Relaxed crystal structures

YNiBeC (P4/nmm), relaxed in r2SCAN:
{"group": "P4/nmm", "origin": 2, "cell": {"a": 3.56, "c": 8.289}, "sites": [["Y", "2c", 0.25, 0.25, 0.3451], ["Ni", "2a", 0.75, 0.25, 0], ["Be", "2c", 0.25, 0.25, 0.8444], ["C", "2c", 0.25, 0.25, 0.6426]]}

AcNiBC (P4/nmm), relaxed in r2SCAN:
{"group": "P4/nmm", "origin": 2, "cell": {"a": 3.939, "c": 7.783}, "sites": [["Ac", "2c", 0.25, 0.25, 0.3156], ["Ni", "2a", 0.75, 0.25, 0], ["B", "2c", 0.25, 0.25, 0.8742], ["C", "2c", 0.25, 0.25, 0.684]]}

ThNiBC (P4/nmm), relaxed in r2SCAN:
{"group": "P4/nmm", "origin": 2, "cell": {"a": 3.778, "c": 7.403}, "sites": [["Th", "2c", 0.25, 0.25, 0.3179], ["Ni", "2a", 0.75, 0.25, 0], ["B", "2c", 0.25, 0.25, 0.8642], ["C", "2c", 0.25, 0.25, 0.6574]]}
